Relaxed point defects in ZnGa2O4 (Fd-3m)

Each is one defect in a periodic cell, named by the atoms that it adds and removes. Nearby atoms may have rearranged, and its site needn't be the most stable one. Unless it was free, the lattice is the bulk crystal's, which may come from another functional.

One O vacancy (Ga24O47Zn12, charge +2), relaxed in r2SCAN:
83
Lattice="-8.3281 -4.1641 4.1641 -4.1641 4.1641 8.3281 -4.1641 8.3281 -4.1641" pbc="T T T"
Ga -2.081 4.159 -2.079
Ga -4.172 6.215 -2.081
O -6.158 6.323 -1.997
O -10.313 4.05 -0.104
O -4.241 6.345 -0.112
O -6.143 8.223 -0.092
Ga -2.11 2.098 0.003
Ga -8.329 4.166 0.012
Ga -6.215 6.239 -0.024
O -4.071 1.982 0.115
O -6.351 4.272 0.108
O -8.248 6.162 0.15
Zn -11.744 4.919 0.751
Zn -7.287 1.037 1.04
Zn -7.289 9.368 1.014
O -4.075 0.088 1.998
O -10.519 1.979 1.976
O -2.167 1.979 1.997
O -8.25 4.31 2.002
O -6.243 6.155 1.98
Ga -2.11 -0.007 2.092
Ga -4.154 2.074 2.097
Ga -6.209 4.147 2.072
Ga -8.109 6.258 2.097
O -8.423 -0.094 2.183
O -6.156 2.177 2.174
O -12.599 4.05 2.182
O -4.244 4.053 2.18
O -8.495 8.167 2.153
Zn -5.212 -1.042 3.132
Zn -9.379 3.121 3.117
Zn -5.148 7.305 3.146
O -8.495 6.319 3.999
O -10.342 8.167 3.999
O -8.436 -1.977 4.059
O -10.312 -0.093 4.071
Ga -6.265 2.116 4.133
O -4.28 2.175 4.083
O -6.155 4.093 4.05
Ga -8.329 0.006 4.165
Ga -12.483 4.166 4.165
Ga -4.159 4.166 4.163
O -10.493 4.311 4.245
O -12.345 6.162 4.247
Ga -8.33 8.326 4.164
O -6.366 8.398 4.243
O -8.253 10.302 4.242
O -6.336 0.084 4.312
O -8.237 1.988 4.258
Ga -10.398 6.258 4.385
Zn -11.456 1.037 5.209
Zn -7.282 5.195 5.214
Zn -11.481 9.368 5.206
O -6.359 2.087 6.136
O -12.387 4.273 6.143
O -8.251 8.398 6.128
O -8.184 0.085 6.158
Ga -8.363 2.116 6.231
O -4.06 4.271 6.161
Ga -6.238 0.221 6.256
O -10.321 2.177 6.34
Ga -10.424 4.147 6.287
O -8.446 4.093 6.34
Ga -12.519 6.239 6.279
O -10.515 6.155 6.252
O -14.492 6.323 6.337
O -6.159 6.343 6.336
O -12.587 8.223 6.352
Zn -9.363 -1.042 7.283
Zn -5.208 3.163 7.288
Zn -9.347 7.305 7.346
O -8.413 2.175 8.215
Ga -10.398 2.074 8.341
O -10.314 4.053 8.252
Ga -8.332 4.166 8.336
Ga -14.576 6.215 8.323
O -12.606 6.345 8.253
O -10.497 0.088 8.42
O -12.38 1.982 8.424
O -6.334 4.272 8.437
O -10.498 1.978 10.328
Ga -10.404 -0.007 10.386
Ga -12.492 2.097 10.385

One Zn vacancy (Ga24O48Zn11, charge -2), loosely relaxed in r2SCAN:
83
Lattice="-8.3281 -4.1641 4.1641 -4.1641 4.1641 8.3281 -4.1641 8.3281 -4.1641" pbc="T T T"
Ga -4.163 6.292 -2.086
Ga -6.209 8.327 -2.079
O -6.177 6.32 -1.976
O -10.266 4.022 -0.147
O -4.281 6.316 -0.066
O -6.18 8.221 -0.071
Ga -2.038 2.079 0.003
Ga -8.37 4.163 -0.002
Ga -6.257 6.241 0.002
O -4.063 1.987 0.093
O -6.352 4.246 0.097
O -8.225 6.148 0.094
Zn -7.284 1.042 1.031
Zn -7.291 9.37 1.043
O -4.07 0.086 1.992
O -10.503 1.979 1.989
O -2.199 1.991 1.993
O -8.219 4.245 1.992
O -6.357 6.143 1.998
O -8.429 -0.072 2.15
Ga -10.413 0.009 2.079
Ga -4.164 2.073 2.081
Ga -6.256 4.163 2.078
Ga -8.374 6.238 2.078
Ga -10.413 8.284 2.079
O -6.146 2.173 2.175
O -12.639 4.023 2.227
O -4.267 4.067 2.184
O -10.27 6.384 2.221
O -8.406 8.252 2.185
Zn -5.223 -1.067 3.145
Zn -9.391 3.136 3.101
Zn -5.217 7.291 3.124
O -8.47 -1.939 4.021
O -10.342 -0.072 4.063
O -4.265 2.178 4.066
O -6.153 4.061 4.07
Ga -12.495 4.163 4.123
Ga -10.414 6.238 4.117
O -8.402 6.353 4.09
O -10.306 8.253 4.087
Ga -8.328 -0.04 4.163
Ga -6.252 2.076 4.168
Ga -4.159 4.163 4.169
Ga -8.327 8.336 4.165
O -6.337 0.111 4.252
O -8.239 1.982 4.253
O -10.5 4.245 4.273
O -12.398 6.148 4.267
O -6.338 8.443 4.254
O -8.236 10.309 4.256
Zn -11.461 1.042 5.207
Zn -7.29 5.208 5.202
Zn -11.449 9.37 5.2
O -12.395 4.246 6.14
O -4.073 4.252 6.133
O -10.493 6.144 6.135
O -8.241 0.111 6.154
O -6.336 1.983 6.155
Ga -8.323 2.076 6.239
Ga -10.414 4.163 6.236
Ga -12.489 6.242 6.235
O -8.237 8.443 6.154
O -10.317 2.173 6.346
O -8.422 4.062 6.339
O -14.467 6.32 6.315
O -6.174 6.354 6.317
O -12.563 8.221 6.312
Ga -14.571 8.328 6.283
Zn -9.346 -1.067 7.269
Zn -5.184 3.136 7.308
Zn -9.367 7.292 7.275
O -8.426 2.178 8.226
O -10.308 4.067 8.225
O -12.557 6.316 8.211
Ga -10.411 2.073 8.328
Ga -8.323 4.163 8.332
Ga -14.577 6.29 8.329
O -10.5 0.086 8.421
O -12.399 1.987 8.429
O -6.36 4.252 8.418
O -10.499 1.991 10.293
Ga -12.489 2.079 10.453

One Zn vacancy (Ga24O48Zn11, charge -1, atomic moments summing to 0.9 μB), relaxed in r2SCAN:
83
Lattice="-8.3281 -4.1641 4.1641 -4.1641 4.1641 8.3281 -4.1641 8.3281 -4.1641" pbc="T T T"
Ga -4.161 6.264 -2.083
Ga -6.239 8.33 -2.081
O -6.168 6.327 -1.981
O -10.263 4.025 -0.151
O -4.269 6.325 -0.076
O -6.169 8.23 -0.075
Ga -2.061 2.076 0.001
Ga -8.339 4.169 0.002
Ga -6.249 6.245 0.003
O -4.066 1.984 0.093
O -6.341 4.253 0.096
O -8.221 6.15 0.093
Zn -7.283 1.041 1.035
Zn -7.294 9.374 1.042
O -4.076 0.086 1.991
O -10.506 1.978 1.988
O -2.196 1.987 1.99
O -8.22 4.249 1.988
O -6.349 6.146 1.993
Ga -4.167 2.074 2.08
Ga -6.25 4.163 2.081
Ga -8.355 6.238 2.078
Ga -10.417 8.302 2.074
O -8.427 -0.079 2.156
O -6.148 2.174 2.174
O -12.648 4.018 2.235
O -4.264 4.068 2.18
O -10.269 6.382 2.222
O -8.411 8.246 2.178
Zn -5.225 -1.065 3.143
Zn -9.387 3.136 3.104
Zn -5.212 7.287 3.126
O -8.475 -1.941 4.015
O -10.335 -0.08 4.065
O -4.264 2.177 4.065
O -6.152 4.063 4.069
Ga -10.414 6.237 4.136
O -8.408 6.348 4.084
O -10.314 8.245 4.081
Ga -8.328 -0.019 4.163
Ga -6.251 2.08 4.166
Ga -12.492 4.167 4.153
Ga -4.161 4.161 4.165
Ga -8.33 8.329 4.162
O -6.341 0.108 4.252
O -8.238 1.987 4.252
O -10.505 4.249 4.272
O -12.399 6.149 4.271
O -6.341 8.433 4.257
O -8.233 10.307 4.261
Zn -11.455 1.04 5.209
Zn -7.29 5.203 5.201
Zn -11.451 9.373 5.198
O -8.239 0.108 6.15
O -4.071 4.253 6.135
O -10.5 6.147 6.142
O -6.337 1.985 6.154
Ga -8.324 2.079 6.239
Ga -10.41 4.163 6.241
O -12.396 4.254 6.151
Ga -12.489 6.246 6.243
Ga -6.247 8.328 6.244
O -8.235 8.432 6.15
O -10.317 2.174 6.343
O -8.423 4.063 6.339
O -14.473 6.33 6.327
O -6.17 6.347 6.321
O -12.57 8.231 6.325
Zn -9.348 -1.065 7.266
Zn -5.187 3.133 7.304
Zn -9.365 7.287 7.28
O -8.426 2.177 8.227
O -10.312 4.068 8.227
O -12.571 6.328 8.223
Ga -10.411 2.074 8.323
Ga -8.326 4.161 8.33
Ga -14.578 6.265 8.333
O -10.5 0.086 8.415
O -12.398 1.984 8.424
O -6.356 4.252 8.422
O -10.502 1.989 10.294
Ga -10.41 0.005 10.417
Ga -12.49 2.077 10.429

One Ga vacancy (Ga23O48Zn12, charge -3), relaxed in r2SCAN:
83
Lattice="-8.3281 -4.1641 4.1641 -4.1641 4.1641 8.3281 -4.1641 8.3281 -4.1641" pbc="T T T"
Ga -4.179 6.171 -2.158
Ga -6.231 8.325 -2.075
O -6.173 6.351 -1.985
O -10.293 4.079 -0.111
O -4.274 6.363 -0.085
O -6.152 8.238 -0.099
Ga -2.075 2.086 -0.001
Ga -8.333 4.163 0.005
Ga -6.244 6.246 -0.002
O -4.07 1.973 0.109
O -6.336 4.253 0.097
O -8.214 6.127 0.081
Zn -7.341 1.039 1.034
Zn -11.43 5.17 1.058
Zn -7.298 9.358 1.063
O -4.072 0.094 1.997
O -10.487 2.002 2.001
O -2.172 1.993 1.994
O -8.217 4.248 1.965
O -6.315 6.14 1.981
O -8.465 8.195 1.964
Ga -4.162 2.081 2.08
Ga -6.258 4.165 2.072
O -8.406 -0.116 2.203
O -6.153 2.17 2.167
O -12.599 4.079 2.194
O -4.253 4.068 2.164
O -10.329 6.325 2.16
Ga -8.309 6.321 2.153
Ga -10.333 8.346 2.156
Zn -9.385 3.156 3.102
Zn -5.227 7.297 3.134
Zn -5.197 -1.04 3.178
O -8.459 6.145 4.029
O -10.525 8.195 4.024
O -8.415 -2.012 4.075
O -10.287 -0.116 4.083
O -4.255 2.19 4.051
O -6.133 4.06 4.058
Ga -8.327 -0.001 4.163
O -6.366 0.114 4.243
Ga -6.25 2.076 4.163
Ga -12.482 4.163 4.155
Ga -4.155 4.164 4.155
Ga -10.334 6.32 4.18
O -8.238 2.011 4.251
O -10.522 4.247 4.272
O -12.407 6.127 4.275
O -6.128 8.459 4.302
O -8.193 10.51 4.295
Zn -11.456 1.04 5.148
Zn -7.303 5.22 5.185
Zn -11.426 9.358 5.192
O -8.247 0.115 6.124
O -6.349 2.019 6.141
O -4.058 4.266 6.133
Ga -8.326 2.077 6.239
Ga -10.417 4.166 6.231
O -12.393 4.253 6.153
O -10.507 6.141 6.173
Ga -12.49 6.246 6.244
Ga -6.32 8.309 6.171
O -10.322 2.17 6.337
O -6.14 6.307 6.349
O -14.473 6.351 6.316
O -12.589 8.238 6.336
Ga -14.564 8.325 6.259
O -8.43 4.061 6.356
O -8.189 8.46 6.361
Zn -9.312 -1.041 7.292
Zn -5.184 3.107 7.303
Zn -9.356 7.298 7.263
O -8.438 2.19 8.234
O -10.325 4.068 8.236
O -12.574 6.363 8.215
Ga -10.408 2.081 8.327
Ga -8.332 4.164 8.333
Ga -14.646 6.169 8.309
O -10.491 0.094 8.418
O -12.379 1.973 8.419
O -6.355 4.266 8.431
O -10.495 1.993 10.317
Ga -12.49 2.086 10.414

One Ga vacancy (Ga23O48Zn12, charge -2, atomic moments summing to 0.9 μB), relaxed in r2SCAN:
83
Lattice="-8.3281 -4.1641 4.1641 -4.1641 4.1641 8.3281 -4.1641 8.3281 -4.1641" pbc="T T T"
Ga -4.177 6.176 -2.132
Ga -6.235 8.327 -2.078
O -6.167 6.348 -1.985
O -10.306 4.066 -0.106
O -4.268 6.357 -0.087
O -6.147 8.238 -0.101
Ga -2.075 2.083 0.002
Ga -8.335 4.163 0.007
Ga -6.244 6.246 -0.001
O -4.069 1.975 0.105
O -6.341 4.253 0.098
O -8.221 6.134 0.084
Zn -7.327 1.035 1.038
Zn -11.431 5.185 1.057
Zn -7.291 9.364 1.054
O -4.07 0.095 1.994
O -10.496 1.995 1.992
O -2.172 1.991 1.993
O -8.222 4.26 1.978
O -6.321 6.143 1.982
O -8.456 8.205 1.984
Ga -4.163 2.082 2.081
Ga -6.254 4.164 2.075
Ga -8.311 6.314 2.129
Ga -10.345 8.348 2.144
O -8.414 -0.114 2.196
O -6.153 2.172 2.168
O -12.595 4.066 2.181
O -4.254 4.068 2.168
O -10.32 6.332 2.168
Zn -9.384 3.142 3.103
Zn -5.218 7.292 3.127
Zn -5.202 -1.036 3.164
O -8.452 6.174 4.036
O -10.502 8.205 4.032
O -8.416 -2.007 4.073
O -10.294 -0.114 4.076
O -4.256 2.188 4.056
O -6.139 4.067 4.063
Ga -8.327 -0.001 4.163
Ga -6.25 2.079 4.159
Ga -12.48 4.163 4.152
Ga -4.157 4.164 4.158
Ga -10.359 6.313 4.177
O -6.359 0.113 4.25
O -8.237 2.006 4.252
O -10.509 4.26 4.267
O -12.404 6.134 4.268
O -6.15 8.449 4.293
O -8.201 10.476 4.288
Zn -11.451 1.036 5.162
Zn -7.294 5.22 5.194
Zn -11.434 9.364 5.198
O -8.238 0.113 6.13
O -6.348 2.015 6.141
O -12.391 4.254 6.147
O -4.062 4.26 6.14
Ga -8.33 2.08 6.239
Ga -10.414 4.165 6.236
O -10.507 6.143 6.167
Ga -12.49 6.246 6.244
Ga -6.308 8.307 6.182
O -10.321 2.172 6.337
O -8.427 4.067 6.349
O -14.474 6.348 6.321
O -6.14 6.311 6.349
O -12.59 8.238 6.341
Ga -14.567 8.327 6.254
O -8.196 8.45 6.34
Zn -9.325 -1.037 7.287
Zn -5.194 3.106 7.294
Zn -9.362 7.292 7.271
O -8.433 2.188 8.233
O -10.321 4.068 8.235
O -12.576 6.356 8.22
Ga -10.408 2.081 8.327
Ga -8.331 4.164 8.331
Ga -14.621 6.176 8.311
O -10.495 0.095 8.419
O -12.384 1.975 8.42
O -6.349 4.26 8.427
O -10.496 1.991 10.317
Ga -12.487 2.083 10.414

One interstitial Zn atom (Ga24O48Zn13, charge +2), loosely relaxed in r2SCAN:
85
Lattice="-8.3281 -4.1641 4.1641 -4.1641 4.1641 8.3281 -4.1641 8.3281 -4.1641" pbc="T T T"
Ga -2.091 4.171 -2.078
Ga -4.152 6.273 -2.067
O -6.142 6.373 -1.968
O -10.293 4.144 -0.078
O -4.258 6.389 -0.079
O -6.218 8.272 -0.072
Ga -2.101 2.065 -0.018
Ga -8.317 4.181 0.015
Ga -6.198 6.235 0.009
O -4.091 1.946 0.094
O -6.341 4.285 0.098
O -8.24 6.254 0.079
Zn -7.275 1.018 1.057
Zn -11.458 5.244 1.056
Zn -6.962 9.504 1.287
Ga -2.045 0.005 2.038
O -10.5 2.006 2.027
O -2.204 1.964 1.973
Ga -4.176 2.111 2.032
O -8.231 4.287 1.989
O -6.354 6.17 1.975
O -4.095 0.048 2.056
Ga -6.246 4.174 2.082
Ga -8.318 6.235 2.133
O -8.387 8.278 2.105
O -8.437 -0.124 2.165
O -6.141 2.174 2.188
O -12.587 4.104 2.206
O -4.267 4.057 2.175
O -10.294 6.376 2.189
Zn -5.311 -1.38 2.85
Zn -9.361 3.141 3.147
Zn -5.216 7.314 3.116
O -8.441 -2.01 4.037
O -10.337 -0.12 4.062
Ga -8.352 -0.035 4.138
O -4.236 2.094 4.088
O -6.157 4.056 4.063
O -8.406 6.392 4.071
O -10.283 8.266 4.065
O -6.283 0.046 4.223
Zn -4.256 0.076 4.166
O -8.243 1.946 4.24
Ga -6.31 2.113 4.151
Ga -4.178 4.146 4.155
Ga -12.462 4.201 4.178
Ga -10.394 6.273 4.178
Ga -8.31 8.37 4.189
O -10.489 4.294 4.263
O -12.39 6.184 4.29
O -6.336 8.47 4.257
O -8.205 10.347 4.27
Zn -11.463 1.029 5.178
Zn -7.314 5.195 5.194
Zn -11.428 9.4 5.193
O -8.244 0.072 6.116
O -6.361 1.964 6.126
O -4.101 4.208 6.128
Ga -8.351 2.064 6.229
Ga -10.41 4.171 6.24
O -12.404 4.306 6.156
O -10.467 6.171 6.159
O -8.232 8.458 6.167
Ga -6.298 0.005 6.282
O -10.331 2.173 6.297
O -8.433 4.044 6.32
Ga -12.396 6.31 6.299
O -6.2 6.337 6.329
O -12.574 8.314 6.364
O -14.348 6.449 6.478
Zn -9.37 -1.066 7.266
Zn -5.227 3.095 7.288
Zn -9.344 7.305 7.298
Ga -10.471 2.04 8.228
O -8.459 2.155 8.226
O -10.326 4.04 8.226
Ga -8.351 4.135 8.296
O -12.537 6.38 8.283
O -10.531 0.041 8.397
O -12.452 1.957 8.373
O -6.378 4.234 8.417
Ga -14.524 6.307 8.424
O -10.654 1.902 10.175
Ga -10.429 0 10.401
Ga -12.594 2.043 10.359

One interstitial Ga atom (Ga25O48Zn12, charge +3), loosely relaxed in r2SCAN:
85
Lattice="-8.3281 -4.1641 4.1641 -4.1641 4.1641 8.3281 -4.1641 8.3281 -4.1641" pbc="T T T"
Ga -2.094 4.173 -2.074
Ga -4.151 6.28 -2.06
O -6.141 6.383 -1.957
O -10.284 4.159 -0.072
O -4.263 6.412 -0.067
O -6.317 8.283 -0.062
Ga -2.106 2.062 -0.02
Ga -8.316 4.169 0.017
Ga -6.185 6.227 0.013
O -4.1 1.927 0.097
O -6.35 4.294 0.098
O -8.249 6.337 0.073
Zn -7.273 1.01 1.059
Zn -11.456 5.248 1.063
Zn -6.94 9.552 1.326
Ga -2.038 0.006 2.028
O -10.503 2.01 2.036
O -2.214 1.954 1.971
Ga -4.179 2.117 2.019
O -8.231 4.295 1.981
O -6.36 6.171 1.97
O -8.381 8.288 2.011
O -4.107 0.04 2.149
Ga -6.246 4.171 2.082
Ga -8.315 6.228 2.148
O -8.436 -0.129 2.17
O -6.136 2.171 2.192
O -4.266 4.048 2.183
O -12.596 4.115 2.224
O -10.284 6.384 2.19
Zn -5.353 -1.415 2.821
Zn -9.353 3.139 3.146
Zn -5.221 7.324 3.113
O -8.44 -2.012 4.037
O -10.349 -0.125 4.066
Ga -8.375 -0.043 4.133
O -4.229 2.004 4.096
Ga -6.315 2.113 4.148
O -6.147 4.045 4.063
O -8.396 6.414 4.069
O -10.268 8.278 4.061
O -6.182 0.036 4.213
Ga -4.212 0.041 4.164
O -8.235 1.924 4.229
Ga -12.432 4.213 4.18
Ga -4.179 4.157 4.153
Ga -10.389 6.279 4.179
Ga -8.31 8.379 4.223
O -10.472 4.302 4.259
O -12.39 6.187 4.29
O -6.346 8.475 4.255
O -8.207 10.351 4.271
Zn -11.468 1.031 5.18
Zn -7.31 5.196 5.188
Zn -11.423 9.407 5.196
O -8.234 0.062 6.098
O -6.361 1.953 6.117
O -4.109 4.191 6.119
O -12.407 4.311 6.147
Ga -8.352 2.06 6.222
Ga -10.408 4.171 6.236
O -10.46 6.173 6.156
O -8.236 8.466 6.186
Ga -6.303 0.004 6.29
O -10.329 2.172 6.289
O -8.43 4.038 6.302
Ga -12.382 6.316 6.305
O -6.208 6.337 6.332
O -12.57 8.33 6.374
O -14.322 6.473 6.506
Zn -9.37 -1.071 7.257
Zn -5.235 3.089 7.286
Zn -9.348 7.303 7.305
Ga -10.479 2.032 8.213
O -8.461 2.155 8.225
O -10.322 4.035 8.224
Ga -8.356 4.129 8.263
O -12.531 6.379 8.292
O -10.54 0.024 8.389
O -12.464 1.958 8.362
O -6.397 4.225 8.424
Ga -14.521 6.313 8.44
O -10.683 1.886 10.148
Ga -10.432 0.004 10.399
Ga -12.61 2.035 10.352

One interstitial Ga atom (Ga25O48Zn12, charge +1), loosely relaxed in r2SCAN:
85
Lattice="-8.3281 -4.1641 4.1641 -4.1641 4.1641 8.3281 -4.1641 8.3281 -4.1641" pbc="T T T"
Ga -4.153 6.258 -2.102
O -6.159 6.359 -2
O -10.302 4.068 -0.102
O -4.222 6.327 -0.127
O -6.015 8.203 -0.124
Ga -2.079 2.09 -0.007
Ga -8.301 4.097 0.026
Ga -6.185 6.206 -0.011
O -4.066 2.01 0.071
O -6.303 4.24 0.105
O -8.181 6.021 0.093
Zn -11.427 5.229 1.011
Zn -7.268 1.023 1.067
Zn -6.854 9.107 1.359
O -4.054 0.103 1.882
Ga -2.034 0.026 2.035
O -10.499 1.986 1.987
O -2.207 1.993 1.982
Ga -4.19 2.165 2.015
O -8.232 4.259 2.011
O -6.355 6.196 1.974
Ga -10.407 0.005 2.081
O -12.557 4.076 2.139
Ga -6.25 4.203 2.081
Ga -8.349 6.222 2.104
O -8.431 -0.094 2.185
O -6.178 2.215 2.184
O -4.275 4.113 2.179
O -10.322 6.375 2.177
O -8.44 8.246 2.242
Zn -4.855 -1.528 2.691
Zn -9.4 3.141 3.112
Zn -5.185 7.283 3.142
O -4.363 2.224 4.039
O -8.427 -1.97 4.071
O -10.331 -0.096 4.065
O -6.186 4.143 4.064
Ga -12.421 4.158 4.13
O -8.437 6.351 4.076
O -10.325 8.237 4.09
Ga -8.376 0.015 4.171
Ga -4.511 0.254 4.16
Ga -6.401 2.229 4.178
Ga -4.19 4.186 4.173
Ga -10.408 6.252 4.169
Ga -8.334 8.333 4.205
O -6.338 8.436 4.247
O -6.432 0.2 4.327
O -8.318 2.016 4.28
O -10.491 4.278 4.266
O -12.385 6.161 4.266
O -8.223 10.318 4.257
Zn -11.446 1.042 5.191
Zn -7.313 5.243 5.227
Zn -11.438 9.366 5.186
O -12.41 4.275 6.144
O -8.299 0.111 6.176
O -6.401 2.021 6.178
O -4.085 4.26 6.151
O -10.493 6.161 6.153
O -8.227 8.437 6.15
Ga -6.358 0.029 6.326
Ga -8.38 2.091 6.265
O -10.347 2.192 6.341
O -8.445 4.076 6.327
Ga -10.427 4.177 6.255
Ga -12.44 6.271 6.255
O -6.159 6.356 6.341
O -12.59 8.262 6.342
O -14.413 6.366 6.394
Zn -9.401 -1.066 7.308
Zn -5.2 3.115 7.285
Zn -9.352 7.298 7.272
O -10.323 4.067 8.225
O -12.561 6.327 8.245
Ga -10.451 2.073 8.291
O -8.454 2.184 8.26
Ga -8.323 4.192 8.264
O -10.537 0.08 8.416
O -12.417 1.992 8.434
O -6.329 4.276 8.395
Ga -14.556 6.261 8.368
O -10.548 1.937 10.263
Ga -10.439 -0.028 10.397
Ga -12.516 2.085 10.421

One interstitial Ga atom (Ga25O48Zn12, charge +2, atomic moments summing to 0.8 μB), loosely relaxed in r2SCAN:
85
Lattice="-8.3281 -4.1641 4.1641 -4.1641 4.1641 8.3281 -4.1641 8.3281 -4.1641" pbc="T T T"
Ga -2.095 4.176 -2.072
Ga -4.141 6.269 -2.079
Ga -6.177 8.374 -2.102
O -6.168 6.371 -1.98
O -10.288 4.1 -0.084
O -4.241 6.369 -0.092
O -6.156 8.257 -0.095
Ga -2.104 2.096 0.006
Ga -8.318 4.13 0.035
Ga -6.173 6.246 0.027
O -8.226 6.291 0.04
O -4.103 1.981 0.125
O -6.353 4.293 0.102
Zn -11.436 5.245 1.026
Zn -7.277 1.025 1.08
Zn -7.061 9.493 1.157
O -10.499 2 1.997
O -2.218 1.995 1.999
O -8.241 4.288 1.983
O -6.358 6.171 1.982
O -8.427 8.253 2.035
O -4.081 0.045 2.105
Ga -4.183 2.154 2.061
Ga -6.254 4.184 2.091
Ga -8.324 6.233 2.134
Zn -4.576 -1.921 2.242
O -8.449 -0.086 2.192
O -6.159 2.2 2.206
O -12.566 4.093 2.182
O -4.276 4.089 2.213
O -10.297 6.362 2.178
Zn -9.384 3.135 3.131
Zn -5.21 7.315 3.113
Ga -4.539 -0.103 4.032
O -10.236 8.211 4.029
O -8.454 -1.979 4.08
O -10.351 -0.093 4.079
O -4.297 2.033 4.084
O -6.169 4.08 4.083
O -8.395 6.373 4.068
Ga -8.379 -0.001 4.166
Ga -6.355 2.157 4.192
Ga -12.46 4.193 4.169
Ga -4.208 4.193 4.188
Ga -10.382 6.232 4.164
Ga -8.282 8.349 4.172
O -6.362 0.133 4.292
O -8.284 1.984 4.276
O -10.491 4.278 4.273
O -12.379 6.188 4.281
O -6.335 8.455 4.25
O -8.22 10.328 4.253
Zn -11.272 9.306 5.113
Zn -11.458 1.048 5.213
Zn -7.302 5.222 5.23
O -8.274 0.102 6.167
O -6.396 1.995 6.186
O -4.118 4.249 6.157
O -12.397 4.292 6.152
O -10.483 6.182 6.151
O -8.241 8.454 6.154
Ga -6.329 0.009 6.286
Ga -8.371 2.081 6.264
O -8.44 4.059 6.345
Ga -10.422 4.181 6.256
Ga -12.432 6.285 6.266
O -10.333 2.184 6.358
O -14.387 6.419 6.408
O -6.186 6.356 6.359
O -12.572 8.372 6.355
Zn -9.394 -1.044 7.307
Zn -5.234 3.122 7.309
Zn -9.358 7.316 7.296
O -10.322 4.066 8.241
O -12.547 6.357 8.244
Ga -10.51 2.078 8.291
O -8.452 2.18 8.342
Ga -8.355 4.195 8.286
O -10.563 0.068 8.431
O -12.459 1.997 8.431
O -6.389 4.264 8.444
Ga -14.542 6.276 8.379
O -10.582 1.956 10.272
Ga -10.483 0.002 10.428
Ga -12.539 2.099 10.425

O in place of one Zn atom (Ga24O49Zn11, charge +2), loosely relaxed in r2SCAN:
84
Lattice="-8.3281 -4.1641 4.1641 -4.1641 4.1641 8.3281 -4.1641 8.3281 -4.1641" pbc="T T T"
Ga -4.157 6.208 -2.1
O -6.143 6.324 -2.006
O -10.284 4.03 -0.124
O -4.234 6.341 -0.118
O -6.136 8.227 -0.097
Ga -2.106 2.08 0.02
Ga -8.311 4.168 0.007
Ga -6.213 6.24 -0.029
O -4.067 1.987 0.115
O -6.339 4.271 0.1
O -8.228 6.159 0.125
Zn -7.278 1.036 1.046
Zn -7.294 9.366 1.016
O -11.436 5.28 1.065
O -10.72 5.997 1.779
O -4.068 0.091 2.001
O -10.51 1.96 1.978
O -2.166 1.984 1.999
O -8.233 4.297 1.989
O -6.253 6.158 1.974
Ga -2.102 0.001 2.074
Ga -4.152 2.076 2.098
Ga -6.204 4.151 2.068
Ga -8.137 6.248 2.078
O -8.497 8.159 2.14
O -8.415 -0.107 2.19
O -6.15 2.181 2.176
O -12.607 4.035 2.201
O -4.238 4.062 2.176
Zn -5.212 -1.04 3.139
Zn -9.386 3.137 3.098
Zn -5.154 7.297 3.141
O -6.144 4.099 4.049
O -8.495 6.305 3.993
O -10.349 8.157 3.991
O -8.424 -1.955 4.065
O -10.299 -0.106 4.072
Ga -6.252 2.128 4.145
O -4.268 2.182 4.078
Ga -8.323 0.049 4.165
Ga -12.481 4.168 4.18
Ga -4.149 4.17 4.16
Ga -8.335 8.307 4.155
O -6.363 8.385 4.245
O -8.248 10.274 4.241
O -6.336 0.109 4.292
O -8.233 2.014 4.254
O -10.498 4.296 4.253
O -12.364 6.158 4.26
Ga -10.411 6.246 4.351
Zn -11.439 1.037 5.206
Zn -7.276 5.196 5.208
Zn -11.471 9.366 5.193
O -6.338 2.086 6.149
O -12.387 4.268 6.15
O -4.055 4.27 6.144
O -8.243 8.384 6.126
O -8.197 0.109 6.151
Ga -6.245 0.2 6.244
Ga -8.341 2.129 6.235
O -10.514 6.156 6.235
Ga -6.243 8.304 6.245
O -10.31 2.181 6.338
O -8.438 4.1 6.342
Ga -10.418 4.151 6.281
Ga -12.517 6.238 6.275
O -14.493 6.323 6.343
O -6.134 6.328 6.352
O -12.583 8.226 6.35
Zn -9.35 -1.041 7.276
Zn -5.166 3.185 7.32
Zn -9.348 7.297 7.335
O -8.409 2.181 8.219
O -10.311 4.059 8.247
Ga -10.389 2.073 8.336
Ga -8.328 4.169 8.338
Ga -14.589 6.21 8.33
O -12.604 6.338 8.252
O -10.486 0.089 8.419
O -12.372 1.987 8.42
O -6.343 4.27 8.434
O -10.488 1.986 10.322
Ga -10.413 0.003 10.388
Ga -12.466 2.079 10.382
